Relaxed structures: In0.1875Al0.8125As/Al0.8125Ga0.1875As0.8125Sb0.1875 on GaAs(001)

Each layer is strained to the substrate's lattice, and an alloy is one quasirandom cell.

Bulk Al0.8125Ga0.1875As0.8125Sb0.1875, strained in its (001) plane (13 Al, 13 As, 3 Ga and 3 Sb atoms), relaxed in r2SCAN+rVV10:
32
Lattice="7.9917 0 0 0 7.9917 0 0 0 11.7054" pbc="T T T"
Al 4.096 3.998 0.645
Al 7.9 3.985 0.626
Al 4.017 0 0.75
Al 7.973 0.013 0.732
As 1.984 0.03 2.16
As 6.008 0.021 2.165
Sb 1.989 3.981 2.168
As 6.012 3.975 2.168
Al 6.002 1.976 3.635
Ga 6.063 6.011 3.551
Al 1.886 6.1 3.648
Al 1.997 1.906 3.742
As 4.035 1.949 5.119
As 7.959 1.963 5.124
Sb 4.016 6.019 5.122
As 7.943 6.031 5.119
Al 7.896 4 6.498
Al 7.969 0.002 6.609
Al 4.106 3.888 6.59
Al 4.01 0.087 6.702
As 1.974 0.021 8.078
As 6.015 0.02 8.075
Sb 1.981 3.983 8.071
As 6.025 3.978 8.081
Al 6.012 1.979 9.514
Ga 5.996 6.017 9.49
Al 1.985 1.906 9.624
Ga 2.001 6.078 9.585
As 4.035 1.964 10.976
As 7.956 1.962 10.978
As 4.031 6.029 10.973
As 7.961 6.029 10.973

A superlattice of the two layers (40 Al, 43 As, 4 Ga, 4 In and 5 Sb atoms), relaxed in r2SCAN:
96
Lattice="7.9917 0 0 0 7.9917 0 0 0 35.0467" pbc="T T T"
In 7.96 -0.001 0.729
Al 3.994 3.891 0.747
Al 7.991 3.986 0.691
Al 4.025 0.098 0.779
As 2.092 0.017 2.244
As 1.996 3.976 2.156
As 5.993 3.975 2.159
As 5.895 0.019 2.299
Al 2.028 2.014 3.639
Al 2.051 5.975 3.602
Al 5.941 5.963 3.618
Al 5.964 2.028 3.659
As 0.004 5.988 4.918
As 0.005 2.003 4.97
As 3.991 2.012 5.132
As 3.992 5.981 5.123
In 0.002 4.011 6.588
Al 3.993 3.998 6.564
In 0 7.977 6.578
Al 3.995 7.991 6.566
As 2.114 4 8.094
As 5.877 4 8.093
As 2.101 7.989 8.112
As 5.889 7.989 8.112
Al 2.048 2.013 9.507
Al 5.942 2.011 9.51
Al 2.049 5.981 9.511
Al 5.94 5.983 9.514
As 0.002 2.099 10.841
As 0.001 5.896 10.841
As 3.992 2.001 11.002
As 3.992 5.993 11.002
In 0.014 0.001 12.372
Al -0.001 3.998 12.377
Al 3.996 4 12.425
Al 3.984 7.99 12.415
As 1.988 4.002 13.836
As 6.004 4.003 13.835
As 2.088 7.99 13.935
As 5.906 7.989 13.886
Al 2.018 2.025 15.294
Al 5.973 1.998 15.26
Al 2.009 5.971 15.31
Al 5.985 5.999 15.278
As 4.013 2.005 16.728
As 7.975 1.983 16.657
As 4.013 5.995 16.733
As 7.978 6.012 16.705
Al 0.005 0.027 18.133
Al 4.098 3.999 18.138
Al 7.897 3.973 18.065
Al 3.993 0.004 18.17
As 1.979 0.036 19.599
As 6.014 0.03 19.56
Sb 1.974 3.975 19.625
As 6.026 3.972 19.625
Ga 6.067 6.029 20.976
Al 6.006 1.965 21.068
Al 1.876 6.105 21.084
Al 1.994 1.902 21.19
Sb 4.016 6.02 22.547
As 4.039 1.943 22.554
As 7.955 1.959 22.564
As 7.939 6.037 22.556
Al 7.896 4 23.931
Al 7.97 0.002 24.046
Al 4.11 3.887 24.018
Al 4.011 0.082 24.134
As 1.974 0.021 25.508
As 6.015 0.02 25.504
Sb 1.984 3.982 25.504
As 6.025 3.978 25.514
Al 6.013 1.975 26.944
Ga 5.998 6.021 26.92
Ga 1.999 6.083 27.017
Al 1.983 1.9 27.057
As 4.037 1.948 28.402
As 7.952 1.953 28.413
As 4.034 6.04 28.4
As 7.959 6.032 28.41
Al 4.097 3.995 29.746
Al 7.902 3.982 29.758
Al 7.963 0.011 29.888
Al 4.028 7.99 29.905
As 1.984 0.03 31.302
Sb 2.008 3.982 31.275
As 5.996 3.968 31.274
As 6.01 0.014 31.353
Ga 6.049 5.963 32.703
Al 5.989 2.014 32.785
Al 1.902 6.089 32.77
Al 2.012 1.921 32.863
As 7.976 2.077 34.215
As 7.964 5.909 34.218
As 4.021 1.979 34.278
Sb 4.003 6.006 34.286
